Relaxed structures: Pnma TiB(001) on Fm-3m TaN(100)

1 cell of TiB(001) on 2 of TaN(100), with [010] along [011]; the film is strained by +1.8% and +1.7% in the plane and −0.6% along its normal. The learned potential PET-MAD placed the film on the substrate, for up to three pairs of terminations. DFT then relaxed up to 6 Å on each side of the interface, with the rest of the substrate held and the rest of the film rigid, and the same atoms of each slab alone.

The interface (12 B, 12 N, 12 Ta and 12 Ti atoms), relaxed in r2SCAN+rVV10:
48
Lattice="3.1032 0 0 0 6.2063 0 0 0 40.32" pbc="T T F"
N 2.826 3.003 7.289
N 2.826 6.106 7.289
Ta 1.272 1.448 7.65
Ta 1.272 4.551 7.65
Ta 2.865 3.025 9.575
Ta 2.865 6.128 9.575
N 1.314 1.476 9.826
N 1.314 4.58 9.826
N 2.802 3.011 11.83
N 2.802 6.114 11.83
Ta 1.259 1.462 12.041
Ta 1.259 4.565 12.041
Ta 2.924 3.056 14.032
Ta 2.933 6.062 14.027
N 1.375 1.455 14.245
N 1.378 4.545 14.344
N 2.906 3.001 16.28
N 2.902 6.018 16.264
Ta 1.344 1.435 16.424
Ta 1.337 4.521 16.634
Ta 2.901 0.061 18.496
N 1.348 1.806 18.48
N 1.347 4.554 18.731
Ta 2.896 3.046 19.575
B 1.346 1.217 19.925
Ti 1.345 5.283 20.73
B 2.897 0.897 20.772
Ti 1.344 2.248 21.922
B 2.895 4.014 21.956
B 1.343 4.393 22.891
Ti 2.895 0.004 23.002
B 1.343 1.281 24.247
Ti 2.894 3.088 24.151
B 2.894 0.915 25.162
Ti 1.342 5.305 25.239
Ti 1.343 2.205 26.407
B 2.894 4.019 26.5
B 1.342 4.382 27.413
Ti 2.893 6.195 27.507
B 1.341 1.292 28.741
Ti 2.894 3.106 28.654
B 2.894 0.923 29.645
Ti 1.342 5.341 29.788
Ti 1.342 2.198 30.928
B 2.892 4.045 30.993
B 1.34 4.379 31.936
Ti 2.891 6.19 32.017
Ti 2.893 3.109 33.033

The strained slab of Pnma TiB(001) alone (12 B and 12 Ti atoms), relaxed in r2SCAN+rVV10:
24
Lattice="3.1032 0 0 0 6.2063 0 0 0 25.92" pbc="T T F"
B 1.331 0.877 6.616
B 2.883 0.718 6.981
Ti 1.331 5.014 7.149
Ti 1.331 2.277 8.277
B 2.883 3.99 8.492
B 1.331 4.373 9.337
Ti 2.883 6.185 9.319
B 1.331 1.239 10.608
Ti 2.883 3.035 10.569
B 2.883 0.864 11.529
Ti 1.331 5.276 11.632
Ti 1.331 2.161 12.786
B 2.883 3.975 12.88
B 1.331 4.338 13.793
Ti 2.882 6.151 13.886
Ti 2.883 3.062 15.034
B 1.33 1.247 15.12
B 2.883 0.879 16.025
Ti 1.331 5.297 16.168
Ti 1.331 2.154 17.308
B 2.881 4.001 17.373
B 1.329 4.335 18.316
Ti 2.88 6.145 18.396
Ti 2.882 3.065 19.413

The interface (12 B, 12 N, 12 Ta and 12 Ti atoms), relaxed in r2SCAN+rVV10:
48
Lattice="3.1032 0 0 0 6.2063 0 0 0 40.32" pbc="T T F"
N 2.826 3.003 7.403
N 2.826 6.106 7.403
Ta 1.272 1.448 7.764
Ta 1.272 4.551 7.764
Ta 2.865 3.025 9.689
Ta 2.865 6.128 9.689
N 1.314 1.476 9.94
N 1.314 4.58 9.94
N 2.802 3.011 11.944
N 2.802 6.114 11.944
Ta 1.259 1.462 12.155
Ta 1.259 4.565 12.155
Ta 0.054 0.048 14.116
Ta 0.046 3.205 14.122
N 1.587 1.625 14.366
N 1.586 4.721 14.48
N 3.058 0.033 16.374
N 3.069 3.125 16.408
Ta 1.485 1.552 16.528
Ta 1.51 4.699 16.672
N 1.55 1.542 18.592
Ta 0 6.097 18.609
Ta 3.101 3.169 18.754
N 1.549 4.662 19.003
Ti 1.555 1.409 20.593
B 0.001 2.944 20.934
Ti 1.554 4.463 21.081
B 0.002 6.181 21.73
B 1.554 0.21 22.599
Ti 0.003 2.051 22.876
Ti 0.002 5.059 23.828
B 1.554 3.28 24.143
Ti 1.554 1.079 25.018
B 0.002 2.946 25.011
Ti 1.554 4.24 26.203
B 0.002 6.054 26.297
B 1.553 0.211 27.209
Ti 0.002 2.023 27.303
Ti 0.002 5.143 28.444
B 1.553 3.313 28.542
B 0.002 2.959 29.452
Ti 1.554 1.165 29.581
Ti 1.553 4.268 30.668
B 0.001 6.09 30.845
B 1.552 0.213 31.705
Ti 0.002 2.063 31.938
B 1.553 3.479 32.767
Ti 0 5.033 32.914

The strained slab of Pnma TiB(001) alone (12 B and 12 Ti atoms), relaxed in r2SCAN+rVV10:
24
Lattice="3.1032 0 0 0 6.2063 0 0 0 25.6" pbc="T T F"
Ti 1.355 1.287 6.628
B 2.906 2.827 6.817
Ti 1.355 4.271 7.591
B 2.906 6.128 7.852
B 1.355 0.261 8.703
Ti 2.906 2.066 8.886
Ti 2.906 5.169 9.974
B 1.355 3.381 10.094
B 2.906 3.021 11.025
Ti 1.355 1.186 11.084
Ti 1.355 4.305 12.251
B 2.906 6.119 12.344
B 1.354 0.276 13.257
Ti 2.906 2.089 13.351
Ti 2.906 5.208 14.492
B 1.354 3.379 14.589
B 2.906 3.024 15.499
Ti 1.355 1.23 15.629
Ti 1.354 4.333 16.716
B 2.905 6.155 16.892
B 1.353 0.279 17.753
Ti 2.907 2.128 17.986
B 1.354 3.544 18.814
Ti 2.905 5.098 18.962

The interface (12 B, 12 N, 12 Ta and 12 Ti atoms), relaxed in r2SCAN+rVV10:
48
Lattice="3.1032 0 0 0 6.2063 0 0 0 40.32" pbc="T T F"
N 2.826 3.003 7.257
N 2.826 6.106 7.257
Ta 1.272 1.448 7.619
Ta 1.272 4.551 7.619
Ta 2.865 3.025 9.544
Ta 2.865 6.128 9.544
N 1.314 1.476 9.795
N 1.314 4.58 9.795
N 2.802 3.011 11.799
N 2.802 6.114 11.799
Ta 1.259 1.462 12.01
Ta 1.259 4.565 12.01
Ta 3.081 0.155 13.985
Ta 3.079 3.251 13.982
N 1.523 4.805 14.235
N 1.525 1.693 14.255
N 2.993 3.139 16.222
N 2.998 0.074 16.252
Ta 1.433 4.661 16.415
Ta 1.427 1.62 16.47
Ta 3.004 3.363 18.483
Ta 3.005 0.031 18.626
N 1.454 1.707 18.577
N 1.454 4.833 18.614
Ti 1.449 1.83 20.575
B 3.001 0.164 20.92
Ti 2.998 4.188 21.642
B 1.448 5.998 21.742
Ti 2.999 1.101 22.926
B 1.447 2.912 22.92
B 2.998 3.284 23.835
Ti 1.446 5.063 23.965
Ti 1.446 1.986 25.119
B 2.997 0.174 25.225
B 1.445 6.015 26.131
Ti 2.997 4.202 26.225
Ti 2.996 1.097 27.388
B 1.444 2.911 27.482
B 2.995 3.274 28.383
Ti 1.444 5.091 28.48
Ti 1.444 1.989 29.648
B 2.995 0.187 29.748
Ti 2.994 4.231 30.692
B 1.443 6.024 30.663
Ti 2.996 1.117 31.913
B 1.443 2.89 32.062
B 2.995 3.361 32.726
Ti 1.442 4.938 32.989

The strained slab of Pnma TiB(001) alone (12 B and 12 Ti atoms), relaxed in r2SCAN+rVV10:
24
Lattice="3.1032 0 0 0 6.2063 0 0 0 25.6" pbc="T T F"
Ti 1.334 1.732 6.561
B 2.886 0.199 6.898
B 1.334 5.928 7.603
Ti 2.886 4.13 7.692
Ti 2.886 1.022 8.939
B 1.334 2.81 8.912
B 2.886 3.185 9.835
Ti 1.334 4.987 9.937
Ti 1.334 1.894 11.114
B 2.886 0.076 11.225
B 1.335 5.917 12.125
Ti 2.886 4.104 12.22
Ti 2.885 0.999 13.383
B 1.334 2.813 13.476
B 2.885 3.176 14.377
Ti 1.333 4.993 14.475
Ti 1.333 1.892 15.642
B 2.884 0.089 15.743
Ti 2.884 4.134 16.686
B 1.333 5.926 16.657
Ti 2.886 1.02 17.908
B 1.332 2.792 18.056
B 2.884 3.263 18.721
Ti 1.332 4.84 18.984
